Relaxed structures from a DFT study of Ge on Zr's site in HfZrO4 (P21)

They can include metastable forms and reference structures, such as a clean host or a free molecule. Learned potentials proposed many of the starting structures, and made any amorphous part.

A periodic cell (GeHf32O128Zr31, charge +2), relaxed in r2SCAN:
192
Lattice="10.1016 -10.1551 -0.0009 -10.1016 -10.1551 0.0009 -10.097 0 -10.5312" pbc="T T T"
Hf -14.004 -15.196 -10.356
Hf -8.836 -15.223 -10.375
Hf -8.919 -10.172 -10.357
Hf -19.046 -10.131 -10.405
Hf -13.972 -10.149 -10.355
Hf -13.978 -5.074 -10.358
Hf -8.935 -5.057 -10.351
Hf -3.912 -10.176 -10.342
O -7.891 -11.951 -9.818
O -2.859 -11.952 -9.826
O -12.943 -11.935 -9.819
O -12.965 -6.878 -9.829
O -7.887 -6.847 -9.815
O -7.916 -1.761 -9.84
O -8.036 -17.093 -9.695
O -2.699 -6.739 -9.742
O -10.169 -18.793 -9.304
O -10.331 -14.163 -9.332
O -5.238 -13.963 -9.324
O -15.36 -8.882 -9.316
O -10.3 -8.908 -9.338
O -5.23 -8.873 -9.314
O -10.304 -3.757 -9.318
O -5.273 -3.79 -9.326
O -5.269 -16.507 -9.132
O -10.279 -11.503 -9.112
O -15.339 -11.413 -9.125
O -5.218 -11.418 -9.108
O -0.194 -11.316 -9.15
O -10.288 -6.334 -9.117
O -5.192 -6.339 -9.117
O -2.812 -9.359 -8.669
O -7.927 -19.651 -8.604
O -13.039 -14.458 -8.609
O -7.895 -14.48 -8.637
O -2.888 -14.531 -8.607
O -12.998 -9.445 -8.602
O -7.936 -9.437 -8.608
O -7.957 -4.34 -8.6
Ge -8.681 -18.048 -8.123
Zr -13.992 -12.655 -8.051
Zr -13.967 -7.607 -8.06
Zr -8.921 -7.605 -8.061
Zr -8.923 -2.491 -8.069
Zr -8.894 -12.71 -8.037
Zr -3.835 -12.695 -8.039
Zr -3.869 -7.592 -8.044
O -9.745 -16.497 -7.778
Zr -6.238 -15.241 -7.742
Zr -16.281 -10.156 -7.699
Zr -11.283 -10.161 -7.738
Zr -6.234 -10.139 -7.723
Zr -1.134 -10.069 -7.737
Zr -11.28 -5.051 -7.709
Zr -6.257 -5.059 -7.725
Zr -11.434 -15.141 -7.648
O -7.268 -17.253 -7.212
O -12.259 -11.994 -7.177
O -7.219 -11.965 -7.171
O -2.143 -11.926 -7.193
O -12.279 -6.888 -7.174
O -7.218 -6.906 -7.174
O -7.201 -1.843 -7.189
O -2.174 -6.863 -7.138
O -4.884 -13.972 -6.678
O -14.938 -8.889 -6.65
O -9.92 -8.876 -6.681
O -4.835 -8.887 -6.664
O 0.32 -8.77 -6.738
O -9.916 -3.77 -6.655
O -4.886 -3.804 -6.662
O -9.941 -13.945 -6.648
O -4.929 -16.505 -6.464
O -14.954 -11.422 -6.459
O -9.902 -11.404 -6.459
O -4.852 -11.425 -6.452
O 0.201 -11.36 -6.474
O -9.924 -6.33 -6.423
O -4.868 -6.343 -6.447
O 0.119 -6.29 -6.34
O -7.26 -14.489 -5.989
O -2.224 -14.447 -5.973
O -12.291 -9.422 -5.971
O -7.237 -9.402 -5.964
O -2.156 -9.41 -5.975
O 2.9 -9.48 -5.938
O -7.26 -4.345 -5.947
O -2.242 -4.288 -5.94
Hf -6.264 -17.793 -5.433
Hf -11.26 -12.654 -5.42
Hf -6.211 -12.688 -5.429
Hf -1.162 -12.667 -5.436
Hf -11.289 -7.624 -5.429
Hf -6.229 -7.613 -5.423
Hf -1.234 -7.649 -5.386
Hf -6.242 -2.536 -5.43
Hf -3.885 -15.234 -5.1
Hf -3.873 -10.158 -5.085
Hf -13.979 -10.145 -5.089
Hf -8.916 -10.146 -5.11
Hf 1.197 -10.143 -5.089
Hf -8.935 -5.069 -5.059
Hf -3.92 -5.073 -5.074
Hf -8.881 -15.152 -5.016
O -2.861 -17.023 -4.573
O -7.889 -11.95 -4.554
O 2.194 -11.946 -4.555
O 2.201 -6.828 -4.554
O -2.835 -11.935 -4.549
O -7.889 -6.874 -4.525
O -2.873 -6.871 -4.547
O -2.833 -1.766 -4.545
O -5.244 -13.956 -4.068
O -10.291 -8.887 -4.087
O -5.239 -8.883 -4.059
O -0.185 -8.877 -4.078
O 4.845 -8.877 -4.061
O -5.261 -3.801 -4.058
O -0.214 -13.959 -4.049
O -0.198 -3.776 -4.038
O -5.243 -16.49 -3.856
O -10.263 -11.414 -3.872
O -5.214 -11.416 -3.858
O -0.174 -11.412 -3.86
O 4.869 -11.42 -3.861
O -0.192 -6.323 -3.896
O -0.161 -16.508 -3.772
O -5.248 -6.345 -3.832
O -2.901 -19.582 -3.356
O -2.877 -9.424 -3.354
O -7.929 -14.489 -3.325
O -2.897 -14.537 -3.34
O 2.161 -14.507 -3.327
O -7.932 -9.429 -3.344
O 2.167 -9.416 -3.341
O -2.91 -4.371 -3.342
Zr -3.915 -17.761 -2.817
Zr -8.92 -12.661 -2.768
Zr -3.852 -12.694 -2.79
Zr 1.176 -12.682 -2.788
Zr -8.91 -7.639 -2.782
Zr -3.871 -7.607 -2.771
Zr 1.175 -7.595 -2.796
Zr -3.877 -2.53 -2.799
Zr -11.309 -10.182 -2.533
Zr -6.22 -10.151 -2.469
Zr -1.179 -10.153 -2.455
Zr 3.861 -10.149 -2.465
Zr -6.233 -5.054 -2.462
Zr -1.195 -5.053 -2.459
Zr -6.225 -15.224 -2.448
Zr -1.202 -15.232 -2.422
O -2.203 -17.085 -1.933
O -7.212 -11.956 -1.912
O -2.15 -11.986 -1.904
O 2.887 -11.976 -1.907
O -2.164 -6.89 -1.915
O 2.89 -6.903 -1.913
O -2.153 -1.855 -1.94
O -7.312 -6.82 -1.8
O -4.886 -13.952 -1.396
O 0.199 -13.979 -1.388
O -9.968 -8.911 -1.441
O -4.91 -8.861 -1.383
O 0.174 -8.882 -1.408
O 5.227 -8.886 -1.393
O -4.877 -3.801 -1.399
O 0.175 -3.799 -1.391
O -4.854 -16.496 -1.175
O -9.912 -11.417 -1.209
O -4.855 -11.411 -1.194
O 0.186 -11.431 -1.184
O 5.245 -11.422 -1.193
O -4.888 -6.345 -1.185
O 0.191 -6.336 -1.201
O 0.063 -16.507 -0.957
O 2.86 -14.464 -0.692
O -2.251 -14.447 -0.717
O 7.874 -9.486 -0.732
O -7.286 -9.374 -0.709
O -2.225 -9.391 -0.713
O 2.843 -9.411 -0.69
O -2.211 -4.325 -0.696
O 2.833 -4.317 -0.698
Hf -1.313 -17.896 -0.246
Hf -6.242 -12.678 -0.162
Hf -1.18 -12.724 -0.153
Hf -1.178 -7.615 -0.167
Hf 3.862 -7.617 -0.162
Hf -1.192 -2.525 -0.172
Hf 3.887 -12.677 -0.149
Hf -6.247 -7.615 -0.143

A periodic cell (GeHf32O128Zr31, charge -2), relaxed in r2SCAN:
192
Lattice="10.1016 -10.1551 -0.0009 -10.1016 -10.1551 0.0009 -10.097 0 -10.5312" pbc="T T T"
Hf -13.955 -15.248 -10.354
Hf -8.925 -10.135 -10.356
Hf -3.867 -10.148 -10.354
Hf -13.974 -5.064 -10.358
Hf -8.918 -5.068 -10.353
Hf -8.95 -15.243 -10.349
Hf -19.049 -10.132 -10.343
Hf -13.972 -10.15 -10.349
O -7.844 -16.962 -9.886
O -2.925 -6.949 -9.874
O -2.848 -11.96 -9.84
O -12.939 -11.949 -9.827
O -7.883 -11.921 -9.831
O -12.93 -6.855 -9.816
O -7.896 -6.876 -9.83
O -7.902 -1.823 -9.839
O -10.493 -16.352 -9.352
O -0.284 -8.957 -9.396
O -5.235 -13.95 -9.346
O -10.255 -13.881 -9.325
O -15.335 -8.871 -9.329
O -10.293 -8.857 -9.319
O -5.266 -8.89 -9.338
O -10.291 -3.806 -9.33
O -5.232 -3.81 -9.337
O -5.19 -16.48 -9.135
O -15.314 -11.426 -9.116
O -10.276 -11.379 -9.128
O -5.227 -11.424 -9.117
O -0.171 -11.439 -9.116
O -10.27 -6.333 -9.113
O -5.246 -6.345 -9.124
O -7.902 -19.655 -8.635
O -12.984 -14.546 -8.608
O -7.931 -14.507 -8.613
O -2.884 -14.514 -8.604
O -2.915 -9.476 -8.6
O -12.986 -9.432 -8.607
O -7.947 -9.438 -8.604
O -7.94 -4.38 -8.599
Ge -8.661 -17.806 -8.091
Zr -13.943 -12.706 -8.057
Zr -8.925 -12.665 -8.067
Zr -3.854 -12.672 -8.06
Zr -13.97 -7.591 -8.052
Zr -8.912 -7.595 -8.056
Zr -3.859 -7.628 -8.071
Zr -8.908 -2.522 -8.063
Zr -11.234 -15.279 -7.741
Zr -6.237 -15.23 -7.738
Zr -16.318 -10.149 -7.715
Zr -11.279 -10.12 -7.728
Zr -6.238 -10.148 -7.736
Zr -1.136 -10.091 -7.728
Zr -11.279 -5.064 -7.736
Zr -6.225 -5.069 -7.734
O -7.032 -17.104 -7.218
O -12.256 -11.951 -7.193
O -7.203 -11.982 -7.183
O -2.148 -11.978 -7.19
O -12.239 -6.911 -7.191
O -7.204 -6.904 -7.187
O -2.17 -6.93 -7.209
O -7.186 -1.842 -7.194
O -4.867 -13.953 -6.673
O -9.908 -13.924 -6.674
O -14.94 -8.886 -6.655
O -9.912 -8.867 -6.664
O -4.9 -8.88 -6.673
O -9.918 -3.81 -6.674
O -4.882 -3.804 -6.677
O -14.94 -11.428 -6.452
O -9.906 -11.397 -6.466
O -4.858 -11.418 -6.458
O 0.223 -11.443 -6.476
O 0.131 -8.941 -6.525
O -9.896 -6.335 -6.469
O -4.852 -6.338 -6.461
O -4.785 -16.489 -6.448
O 0.016 -6.215 -6.296
O -7.248 -14.503 -5.96
O -2.195 -14.485 -5.966
O -12.294 -9.401 -5.96
O -7.262 -9.408 -5.964
O -2.267 -9.397 -5.982
O 2.872 -9.428 -5.954
O -7.252 -4.334 -5.966
O -2.242 -4.269 -5.985
Hf -1.17 -12.678 -5.451
Hf -6.213 -17.765 -5.432
Hf -11.277 -12.69 -5.449
Hf -6.228 -12.699 -5.439
Hf -11.266 -7.602 -5.433
Hf -6.22 -7.608 -5.438
Hf -1.161 -7.625 -5.427
Hf -6.226 -2.532 -5.436
Hf -8.943 -15.221 -5.078
Hf -3.868 -15.219 -5.09
Hf -3.887 -10.152 -5.094
Hf -13.972 -10.146 -5.093
Hf -8.93 -10.147 -5.09
Hf 1.151 -10.122 -5.098
Hf -8.93 -5.065 -5.103
Hf -3.867 -5.066 -5.1
O -2.833 -17.016 -4.556
O -7.903 -11.956 -4.568
O -2.851 -11.952 -4.569
O 2.201 -11.963 -4.568
O -7.902 -6.868 -4.579
O 2.202 -6.873 -4.578
O -2.842 -6.848 -4.55
O -2.839 -1.781 -4.557
O -5.242 -13.954 -4.066
O -0.192 -13.945 -4.076
O -10.291 -8.869 -4.068
O -5.25 -8.873 -4.065
O 4.869 -8.879 -4.058
O -5.241 -3.795 -4.071
O -0.208 -3.794 -4.061
O -0.217 -8.864 -3.991
O -5.222 -16.49 -3.854
O -0.185 -16.486 -3.888
O -10.277 -11.411 -3.857
O -0.187 -11.405 -3.87
O 4.873 -11.414 -3.859
O -5.232 -6.338 -3.867
O -5.241 -11.423 -3.85
O -0.145 -6.337 -3.767
O -2.883 -19.584 -3.354
O 2.154 -14.522 -3.351
O -7.938 -14.504 -3.32
O -2.885 -14.509 -3.34
O -7.941 -9.456 -3.344
O -2.9 -9.445 -3.336
O 2.159 -9.437 -3.344
O -2.892 -4.366 -3.334
Zr -3.854 -17.754 -2.791
Zr -8.918 -12.671 -2.792
Zr -3.864 -12.675 -2.794
Zr 1.184 -12.674 -2.809
Zr -8.912 -7.594 -2.806
Zr -3.866 -7.596 -2.802
Zr 1.191 -7.602 -2.771
Zr -3.861 -2.524 -2.798
Zr -6.227 -15.211 -2.463
Zr -1.173 -15.215 -2.475
Zr -11.288 -10.136 -2.457
Zr -6.236 -10.138 -2.455
Zr -1.184 -10.128 -2.455
Zr 3.867 -10.135 -2.468
Zr -6.238 -5.064 -2.467
Zr -1.18 -5.062 -2.454
O -7.169 -6.924 -1.964
O -2.151 -17.035 -1.923
O -7.207 -11.981 -1.916
O -2.16 -11.972 -1.924
O 2.89 -11.971 -1.93
O -2.161 -6.906 -1.908
O 2.898 -6.888 -1.917
O -2.149 -1.841 -1.925
O -4.867 -13.951 -1.407
O 0.166 -13.948 -1.413
O -9.926 -8.871 -1.419
O -4.856 -8.883 -1.403
O 0.187 -8.873 -1.374
O 5.223 -8.869 -1.408
O -4.864 -3.8 -1.409
O 0.192 -3.797 -1.397
O 0.253 -16.495 -1.283
O -4.858 -16.487 -1.204
O -9.909 -11.41 -1.192
O -4.855 -11.414 -1.187
O 0.202 -11.409 -1.202
O 5.243 -11.414 -1.198
O -4.844 -6.331 -1.201
O 0.192 -6.336 -1.161
O -2.204 -14.474 -0.702
O 2.837 -14.462 -0.729
O -7.26 -9.395 -0.711
O -2.198 -9.406 -0.688
O 2.841 -9.395 -0.706
O 7.865 -9.428 -0.742
O -2.192 -4.332 -0.687
O 2.859 -4.338 -0.688
Hf -1.149 -17.748 -0.158
Hf -6.22 -12.692 -0.16
Hf -1.165 -12.683 -0.17
Hf 3.871 -12.692 -0.174
Hf -6.218 -7.606 -0.179
Hf -1.174 -7.6 -0.154
Hf 3.886 -7.605 -0.167
Hf -1.167 -2.529 -0.16

A periodic cell (GeHf32O128Zr31, charge -1, atomic moments summing to 0.9 μB), relaxed in r2SCAN:
192
Lattice="10.1016 -10.1551 -0.0009 -10.1016 -10.1551 0.0009 -10.097 0 -10.5312" pbc="T T T"
Hf -13.963 -15.234 -10.355
Hf -13.967 -10.15 -10.358
Hf -19.043 -10.14 -10.376
Hf -8.923 -10.136 -10.36
Hf -3.863 -10.147 -10.358
Hf -13.979 -5.066 -10.36
Hf -8.921 -5.064 -10.357
Hf -8.967 -15.244 -10.337
O -2.896 -6.912 -9.863
O -7.919 -17.07 -9.81
O -2.85 -11.958 -9.836
O -12.937 -11.946 -9.832
O -7.889 -11.93 -9.834
O -12.947 -6.864 -9.824
O -7.895 -6.867 -9.831
O -7.885 -1.777 -9.825
O -0.191 -8.892 -9.361
O -10.427 -16.398 -9.275
O -5.246 -13.959 -9.33
O -10.27 -13.902 -9.329
O -15.337 -8.88 -9.329
O -10.29 -8.86 -9.328
O -5.251 -8.885 -9.335
O -10.292 -3.792 -9.33
O -5.237 -3.802 -9.336
O -5.23 -16.494 -9.136
O -15.307 -11.426 -9.117
O -10.277 -11.388 -9.132
O -5.223 -11.422 -9.12
O -0.171 -11.412 -9.129
O -10.279 -6.328 -9.119
O -5.241 -6.339 -9.127
O -7.907 -19.592 -8.607
O -12.981 -14.539 -8.609
O -7.944 -14.52 -8.61
O -2.892 -14.52 -8.608
O -12.986 -9.431 -8.61
O -7.94 -9.437 -8.606
O -2.884 -9.449 -8.609
O -7.941 -4.362 -8.605
Ge -8.642 -17.908 -8.158
Zr -13.939 -12.708 -8.059
Zr -8.921 -12.663 -8.069
Zr -3.852 -12.674 -8.055
Zr -13.97 -7.596 -8.062
Zr -8.912 -7.593 -8.063
Zr -3.862 -7.609 -8.073
Zr -8.91 -2.515 -8.066
Zr -11.234 -15.264 -7.737
Zr -6.252 -15.23 -7.741
Zr -16.289 -10.16 -7.713
Zr -11.277 -10.125 -7.731
Zr -6.228 -10.145 -7.734
Zr -1.129 -10.079 -7.735
Zr -11.283 -5.053 -7.731
Zr -6.227 -5.062 -7.733
O -7.174 -17.146 -7.226
O -12.252 -11.957 -7.192
O -7.202 -11.983 -7.188
O -2.142 -11.967 -7.198
O -12.261 -6.895 -7.185
O -7.206 -6.901 -7.185
O -2.171 -6.92 -7.2
O -7.192 -1.832 -7.192
O -4.874 -13.962 -6.678
O -9.908 -13.917 -6.673
O -14.942 -8.886 -6.663
O -9.915 -8.861 -6.666
O -4.868 -8.881 -6.671
O -9.918 -3.79 -6.67
O -4.877 -3.801 -6.673
O 0.23 -8.853 -6.633
O -4.872 -16.5 -6.463
O -14.941 -11.424 -6.455
O -9.902 -11.393 -6.468
O -4.849 -11.418 -6.459
O 0.214 -11.403 -6.476
O -9.904 -6.326 -6.468
O -4.855 -6.336 -6.461
O 0.058 -6.224 -6.342
O -7.25 -14.505 -5.968
O -2.206 -14.475 -5.969
O -12.294 -9.401 -5.961
O -7.25 -9.405 -5.967
O -2.188 -9.412 -5.975
O 2.891 -9.45 -5.952
O -7.253 -4.329 -5.965
O -2.226 -4.285 -5.977
Hf -1.17 -12.668 -5.451
Hf -6.237 -17.782 -5.432
Hf -11.274 -12.683 -5.446
Hf -6.222 -12.693 -5.442
Hf -11.272 -7.599 -5.434
Hf -6.216 -7.606 -5.434
Hf -1.147 -7.598 -5.444
Hf -6.224 -2.531 -5.43
Hf -8.945 -15.218 -5.092
Hf -3.883 -15.226 -5.101
Hf -13.969 -10.146 -5.088
Hf -8.924 -10.143 -5.093
Hf -3.864 -10.144 -5.103
Hf 1.171 -10.118 -5.107
Hf -8.929 -5.061 -5.096
Hf -3.865 -5.066 -5.101
O -2.852 -17.021 -4.569
O 2.201 -11.951 -4.569
O -7.896 -11.949 -4.569
O -2.846 -11.944 -4.569
O -7.896 -6.863 -4.566
O -2.838 -6.856 -4.561
O 2.196 -6.875 -4.576
O -2.841 -1.783 -4.557
O -5.244 -13.952 -4.072
O -0.197 -13.942 -4.072
O -10.292 -8.868 -4.068
O -5.239 -8.875 -4.069
O 4.862 -8.874 -4.064
O -5.243 -3.797 -4.066
O -0.204 -3.791 -4.063
O -0.197 -8.863 -4.046
O -5.231 -16.491 -3.859
O -0.186 -16.485 -3.881
O -10.275 -11.408 -3.861
O -5.227 -11.416 -3.86
O -0.178 -11.402 -3.874
O 4.874 -11.413 -3.859
O -5.234 -6.337 -3.857
O -0.162 -6.335 -3.801
O -2.889 -19.588 -3.344
O -7.942 -14.51 -3.329
O -2.894 -14.519 -3.349
O 2.154 -14.52 -3.343
O -7.938 -9.442 -3.343
O -2.892 -9.441 -3.344
O 2.165 -9.437 -3.345
O -2.896 -4.363 -3.336
Zr -3.864 -17.749 -2.791
Zr -8.915 -12.676 -2.8
Zr -3.862 -12.679 -2.8
Zr 1.184 -12.673 -2.807
Zr -8.919 -7.592 -2.806
Zr -3.861 -7.594 -2.807
Zr 1.188 -7.599 -2.785
Zr -3.866 -2.523 -2.795
Zr -6.232 -15.212 -2.468
Zr -1.18 -15.215 -2.472
Zr -11.288 -10.135 -2.463
Zr -6.23 -10.14 -2.467
Zr -1.177 -10.129 -2.472
Zr 3.87 -10.141 -2.466
Zr -6.242 -5.061 -2.457
Zr -1.183 -5.059 -2.461
O -2.152 -17.046 -1.924
O -7.205 -11.979 -1.921
O -2.153 -11.972 -1.93
O 2.894 -11.986 -1.924
O -7.201 -6.912 -1.915
O -2.16 -6.901 -1.912
O 2.896 -6.893 -1.918
O -2.153 -1.83 -1.923
O -4.87 -13.95 -1.407
O 0.177 -13.951 -1.405
O -9.917 -8.874 -1.413
O -4.865 -8.875 -1.403
O 0.183 -8.871 -1.394
O 5.231 -8.874 -1.405
O -4.871 -3.8 -1.402
O 0.183 -3.794 -1.399
O 0.229 -16.493 -1.252
O -4.858 -16.486 -1.202
O -9.904 -11.412 -1.199
O -4.852 -11.412 -1.195
O 0.2 -11.407 -1.205
O 5.244 -11.416 -1.193
O -4.851 -6.337 -1.199
O 0.193 -6.332 -1.176
O -2.203 -14.476 -0.707
O 2.842 -14.504 -0.692
O -7.25 -9.411 -0.7
O -2.198 -9.406 -0.699
O 2.847 -9.4 -0.705
O 7.899 -9.421 -0.709
O -2.201 -4.327 -0.691
O 2.852 -4.324 -0.693
Hf -1.15 -17.74 -0.151
Hf -6.218 -12.684 -0.165
Hf -1.167 -12.681 -0.174
Hf 3.871 -12.697 -0.167
Hf -6.217 -7.617 -0.175
Hf -1.175 -7.602 -0.163
Hf 3.884 -7.604 -0.169
Hf -1.174 -2.526 -0.165

A periodic cell (GeHf32O128Zr31, charge +1, atomic moments summing to 0.9 μB), relaxed in r2SCAN:
192
Lattice="10.1016 -10.1551 -0.0009 -10.1016 -10.1551 0.0009 -10.097 0 -10.5312" pbc="T T T"
Hf -19.008 -10.187 -10.423
Hf -13.956 -10.174 -10.363
Hf -8.926 -10.153 -10.366
Hf -3.888 -10.159 -10.366
Hf -13.975 -5.07 -10.358
Hf -8.932 -5.07 -10.356
Hf -13.976 -15.218 -10.348
Hf -8.929 -15.248 -10.311
O -12.941 -11.958 -9.831
O -7.898 -11.933 -9.835
O -2.85 -11.946 -9.831
O -12.965 -6.872 -9.828
O -7.892 -6.864 -9.831
O -2.8 -6.831 -9.817
O -7.876 -1.77 -9.823
O -7.871 -17.123 -9.728
O -10.224 -19.025 -9.39
O -10.316 -14.016 -9.337
O -5.251 -13.96 -9.32
O -15.336 -8.901 -9.341
O -10.291 -8.883 -9.346
O -5.247 -8.88 -9.344
O -10.301 -3.792 -9.327
O -5.251 -3.806 -9.333
O -5.262 -16.509 -9.117
O -15.315 -11.435 -9.125
O -10.288 -11.435 -9.134
O -5.226 -11.419 -9.124
O -0.179 -11.403 -9.149
O -10.291 -6.339 -9.103
O -5.227 -6.342 -9.127
O -10.105 -16.589 -8.918
O -7.953 -19.563 -8.612
O -12.997 -14.525 -8.602
O -7.926 -14.47 -8.631
O -2.897 -14.521 -8.609
O -12.983 -9.428 -8.621
O -7.944 -9.442 -8.613
O -2.869 -9.417 -8.643
O -7.952 -4.354 -8.603
Ge -8.943 -17.981 -8.272
Zr -13.95 -12.708 -8.053
Zr -8.92 -12.667 -8.061
Zr -3.848 -12.674 -8.058
Zr -13.968 -7.611 -8.07
Zr -8.918 -7.599 -8.065
Zr -3.877 -7.594 -8.061
Zr -8.927 -2.514 -8.069
Zr -6.248 -15.174 -7.762
Zr -1.17 -10.104 -7.762
Zr -11.265 -15.259 -7.69
Zr -16.329 -10.171 -7.749
Zr -11.28 -10.135 -7.738
Zr -6.234 -10.14 -7.736
Zr -6.247 -5.065 -7.731
Zr -11.288 -5.046 -7.72
O -7.557 -17.094 -7.31
O -7.208 -11.974 -7.19
O -2.142 -11.963 -7.2
O -12.266 -11.946 -7.183
O -12.302 -6.869 -7.169
O -7.218 -6.902 -7.18
O -2.21 -6.901 -7.173
O -7.218 -1.825 -7.186
O 0.227 -8.687 -6.845
O -4.874 -13.965 -6.684
O -9.92 -13.911 -6.678
O -14.983 -8.887 -6.691
O -9.928 -8.858 -6.678
O -4.853 -8.882 -6.676
O -9.925 -3.765 -6.661
O -4.896 -3.8 -6.67
O -5.009 -16.512 -6.48
O -14.962 -11.421 -6.462
O -9.903 -11.39 -6.472
O -4.848 -11.422 -6.467
O 0.198 -11.341 -6.481
O -4.873 -6.335 -6.45
O -9.925 -6.32 -6.445
O -0.017 -6.183 -6.26
O -7.262 -14.488 -5.996
O -2.221 -14.462 -5.967
O -12.311 -9.392 -5.978
O -7.249 -9.404 -5.973
O -2.151 -9.426 -5.991
O 2.872 -9.434 -5.981
O -7.268 -4.329 -5.96
O -2.245 -4.268 -5.977
Hf -6.22 -17.835 -5.41
Hf -11.277 -12.678 -5.445
Hf -6.223 -12.69 -5.441
Hf -1.166 -12.663 -5.443
Hf -11.283 -7.605 -5.433
Hf -6.226 -7.61 -5.428
Hf -1.182 -7.589 -5.424
Hf -6.228 -2.536 -5.434
Hf -8.947 -15.201 -5.095
Hf -3.895 -15.242 -5.111
Hf -13.966 -10.165 -5.103
Hf 1.21 -10.151 -5.103
Hf -8.924 -10.143 -5.103
Hf -3.856 -10.149 -5.111
Hf -8.933 -5.066 -5.08
Hf -3.883 -5.059 -5.095
O 2.204 -6.868 -4.664
O -2.873 -17.028 -4.582
O -7.893 -11.946 -4.566
O -2.838 -11.938 -4.564
O 2.199 -11.94 -4.561
O -2.844 -6.837 -4.55
O -2.842 -1.775 -4.554
O -7.897 -6.866 -4.543
O -5.244 -13.962 -4.081
O -0.208 -13.951 -4.062
O -10.297 -8.877 -4.084
O -5.231 -8.882 -4.078
O -0.156 -8.879 -4.126
O 4.858 -8.882 -4.077
O -5.253 -3.799 -4.063
O -0.212 -3.795 -4.065
O -5.241 -16.505 -3.858
O -10.272 -11.416 -3.87
O -5.218 -11.422 -3.87
O -0.173 -11.415 -3.87
O 4.869 -11.418 -3.861
O -0.182 -16.497 -3.829
O -5.248 -6.344 -3.843
O -0.145 -6.348 -3.76
O -2.898 -19.59 -3.352
O -2.905 -14.54 -3.356
O -7.931 -9.428 -3.351
O -2.869 -9.42 -3.372
O 2.184 -9.433 -3.359
O -7.936 -14.515 -3.339
O 2.153 -14.519 -3.333
O -2.902 -4.363 -3.334
Zr -3.875 -17.755 -2.797
Zr -8.918 -12.691 -2.802
Zr -3.86 -12.692 -2.806
Zr 1.171 -12.687 -2.791
Zr -8.924 -7.615 -2.794
Zr -3.862 -7.594 -2.805
Zr 1.179 -7.617 -2.78
Zr -3.874 -2.534 -2.795
Zr -6.234 -15.216 -2.468
Zr -1.196 -15.217 -2.456
Zr -11.297 -10.159 -2.498
Zr -6.224 -10.155 -2.487
Zr -1.185 -10.152 -2.485
Zr 3.866 -10.16 -2.46
Zr -6.246 -5.065 -2.453
Zr -1.187 -5.069 -2.458
O -2.161 -17.069 -1.934
O -7.216 -11.974 -1.918
O -2.154 -11.985 -1.927
O 2.889 -11.995 -1.918
O -2.168 -6.903 -1.907
O 2.891 -6.899 -1.947
O -2.166 -1.83 -1.923
O -7.252 -6.888 -1.847
O -4.875 -13.955 -1.408
O 0.186 -13.973 -1.392
O -9.932 -8.903 -1.444
O -4.867 -8.883 -1.415
O 0.169 -8.883 -1.43
O 5.227 -8.887 -1.412
O -4.887 -3.807 -1.395
O 0.176 -3.808 -1.4
O -4.854 -16.498 -1.191
O -9.911 -11.435 -1.216
O -4.852 -11.421 -1.206
O 0.195 -11.422 -1.204
O 5.236 -11.427 -1.193
O 0.187 -6.35 -1.157
O -4.852 -6.345 -1.196
O 0.166 -16.515 -1.11
O -2.22 -14.474 -0.715
O 2.837 -14.513 -0.672
O -7.244 -9.41 -0.713
O -2.202 -9.418 -0.713
O 2.835 -9.399 -0.712
O 7.895 -9.416 -0.713
O -2.215 -4.327 -0.69
O 2.842 -4.328 -0.698
Hf -1.212 -17.805 -0.189
Hf -6.214 -12.695 -0.172
Hf -1.171 -12.701 -0.17
Hf 3.864 -12.696 -0.161
Hf -6.17 -7.643 -0.183
Hf -1.186 -7.613 -0.164
Hf 3.873 -7.609 -0.174
Hf -1.184 -2.537 -0.172
